Relaxed structures: In2Ga3P3S3

One point defect at a time was put into In2Ga3P3S3: S vacancy (2-fold site); Ga vacancy (next to 4 P); Ga vacancy (next to 3 P and 1 S). The perfect cell has 33 atoms. Its lattice was held, and the atoms relaxed.

A neutral S vacancy (2-fold site) in In2Ga3P3S3 (Pm), 33-atom cell, relaxed in r2SCAN:
32
Lattice="-3.8998 0 5.4824 7.8003 0 5.4829 0 11.9341 0" pbc="T T T"
Ga -0.01 0 0.072
S 0.233 5.967 1.365
P 0.002 1.911 1.456
P 0.002 10.023 1.456
Ga -1.928 1.904 2.823
Ga 1.971 1.92 2.786
Ga -1.928 10.03 2.823
Ga 1.971 10.014 2.786
S -1.94 3.946 3.89
S 1.958 3.945 3.899
S -1.94 7.988 3.89
S 1.958 7.989 3.899
P -1.941 0 4.226
P 1.966 0 4.195
P 5.828 0 4.198
In -3.883 4.003 5.471
In 3.882 3.994 5.506
In 0.003 4.448 5.517
In 0.003 7.486 5.517
In -3.883 7.931 5.471
In 3.882 7.94 5.506
Ga 0.015 0 5.573
Ga 3.897 0 5.579
P 0 2.055 6.878
S 3.643 5.967 6.866
P 0 9.879 6.878
P 3.902 1.909 6.972
P 3.902 10.025 6.972
Ga 1.912 1.916 8.269
Ga 1.912 10.018 8.269
S 1.934 3.948 9.402
S 1.934 7.986 9.402

A neutral S vacancy (2-fold site) in In2Ga3P3S3 (Pm), 33-atom cell, relaxed in PBEsol:
32
Lattice="-3.8801 0 5.4523 7.7612 0 5.453 0 11.8538 0" pbc="T T T"
Ga -0.012 0 0.071
P 0.003 1.906 1.446
S 0.286 5.927 1.391
P 0.003 9.948 1.446
Ga -1.917 1.906 2.813
Ga 1.963 1.919 2.774
Ga -1.917 9.948 2.813
Ga 1.963 9.935 2.774
S -1.931 3.962 3.844
S -1.931 7.892 3.844
S 1.948 3.956 3.856
S 1.948 7.898 3.856
P -1.93 0 4.205
P 1.957 0 4.173
P 5.795 0 4.176
In -3.855 3.987 5.442
In -3.855 7.866 5.442
Ga 0.017 0 5.55
In 3.856 3.979 5.474
In 0.002 4.425 5.487
In 0.002 7.429 5.487
In 3.856 7.875 5.474
Ga 3.875 0 5.556
P 0.001 2.058 6.835
P 0.001 9.796 6.835
P 3.881 1.907 6.938
S 3.572 5.927 6.858
P 3.881 9.946 6.938
Ga 1.9 1.92 8.233
Ga 1.9 9.933 8.233
S 1.927 3.964 9.344
S 1.927 7.89 9.344

A neutral Ga vacancy (next to 4 P) in In2Ga3P3S3 (Pm), 33-atom cell, relaxed in r2SCAN:
32
Lattice="-3.8998 0 5.4824 7.8003 0 5.4829 0 11.9341 0" pbc="T T T"
In 0.011 3.886 0.043
In 0.011 8.048 0.043
S 0.017 5.967 1.339
P -0.006 1.61 1.352
P -0.006 10.324 1.352
Ga -1.913 1.797 2.825
Ga 1.917 1.841 2.757
Ga -1.913 10.137 2.825
Ga 1.917 10.093 2.757
S -1.943 3.865 3.891
S 1.936 3.891 3.86
S 1.936 8.043 3.86
S -1.943 8.069 3.891
P 1.955 0 4.22
P -2.047 0 4.329
P 5.889 0 4.296
Ga -0.019 0 5.546
In 0.009 3.979 5.473
In 3.887 3.971 5.476
In 0.009 7.955 5.473
In 3.887 7.963 5.476
Ga 3.93 0 5.574
S 0.01 5.967 6.843
S 3.842 5.967 6.836
P 0.008 1.889 6.957
P 3.903 1.897 6.97
P 0.008 10.045 6.957
P 3.903 10.037 6.97
Ga 1.969 1.851 8.337
Ga 1.969 10.083 8.337
S 1.961 3.904 9.402
S 1.961 8.03 9.402

A neutral Ga vacancy (next to 4 P) in In2Ga3P3S3 (Pm), 33-atom cell, relaxed in PBEsol:
32
Lattice="-3.8801 0 5.4523 7.7612 0 5.453 0 11.8538 0" pbc="T T T"
In 0.015 3.838 0.054
In 0.015 8.016 0.054
P -0.01 1.48 1.291
P -0.01 10.374 1.291
S 0.039 5.927 1.354
Ga 1.892 1.824 2.727
Ga 1.892 10.03 2.727
Ga -1.893 1.766 2.81
Ga -1.893 10.088 2.81
S 1.914 3.888 3.803
S 1.914 7.965 3.803
S -1.928 3.844 3.859
S -1.928 8.01 3.859
P 1.947 0 4.199
P 5.939 0 4.338
P -2.1 0 4.356
In 3.855 3.946 5.433
In 0.016 3.951 5.446
In 0.016 7.903 5.446
In 3.855 7.908 5.433
Ga -0.027 0 5.512
Ga 3.929 0 5.539
S 0.007 5.927 6.834
S 3.771 5.927 6.811
P 0.015 1.875 6.929
P 3.884 1.889 6.933
P 0.015 9.979 6.929
P 3.884 9.965 6.933
Ga 1.967 1.829 8.316
Ga 1.967 10.025 8.316
S 1.957 3.902 9.344
S 1.957 7.952 9.344

A neutral Ga vacancy (next to 3 P and 1 S) in In2Ga3P3S3 (Pm), 33-atom cell, spin-polarized, relaxed in r2SCAN:
32
Lattice="-3.8998 0 5.4824 7.8003 0 5.4829 0 11.9341 0" pbc="T T T"
In 0 4.025 0.012
Ga -0.017 0.109 0.061
In 0.038 7.985 0.051
P 0.034 1.956 1.444
S -0.023 6.004 1.395
P -0.005 10.138 1.449
Ga 1.95 10.403 2.734
Ga -1.85 1.926 2.797
Ga -1.938 10.111 2.819
S -1.923 3.968 3.88
S -1.966 8.049 3.871
S 1.965 2.548 3.975
S 1.937 8.423 3.96
P 5.84 0.018 4.2
P -1.928 0.053 4.239
P 1.969 0.382 4.353
In 3.921 3.785 5.394
In 3.922 7.914 5.439
In -0.046 3.839 5.517
In -0.038 7.954 5.466
Ga 3.951 0.012 5.633
Ga -0.017 0.085 5.646
S 3.652 5.836 6.617
S 0.08 5.919 6.735
P 3.917 10 6.946
P 0.008 10.069 6.943
P 3.954 1.873 7.036
P -0.113 1.903 7.1
Ga 1.928 1.894 8.253
Ga 1.96 10.057 8.286
S 1.952 3.939 9.321
S 1.996 8.024 9.382

A neutral Ga vacancy (next to 3 P and 1 S) in In2Ga3P3S3 (Pm), 33-atom cell, spin-polarized, relaxed in PBEsol:
32
Lattice="-3.8801 0 5.4523 7.7612 0 5.453 0 11.8538 0" pbc="T T T"
In -0.001 3.938 0.01
In 0.034 7.92 0.046
Ga -0.039 0.135 0.057
S 0.027 5.936 1.393
P -0.016 10.068 1.425
P 0.147 1.926 1.49
Ga 1.927 10.363 2.715
Ga -1.798 1.916 2.763
Ga -1.928 10.031 2.808
S -1.91 3.972 3.833
S -1.968 7.945 3.819
S 1.917 8.358 3.907
S 1.97 2.566 3.952
P 5.793 0.02 4.177
P -1.928 0.053 4.213
P 1.952 0.406 4.335
In 3.905 3.753 5.384
In -0.052 7.905 5.413
In 3.883 7.871 5.402
In -0.045 3.792 5.463
Ga 3.922 0.022 5.614
Ga -0.034 0.097 5.622
S 3.602 5.807 6.617
S 0.199 5.874 6.684
P 3.886 9.927 6.915
P -0.001 9.994 6.899
P 3.937 1.864 7.031
P -0.179 1.902 7.097
Ga 1.89 1.902 8.211
Ga 1.935 9.979 8.249
S 1.933 3.962 9.262
S 1.975 7.93 9.321
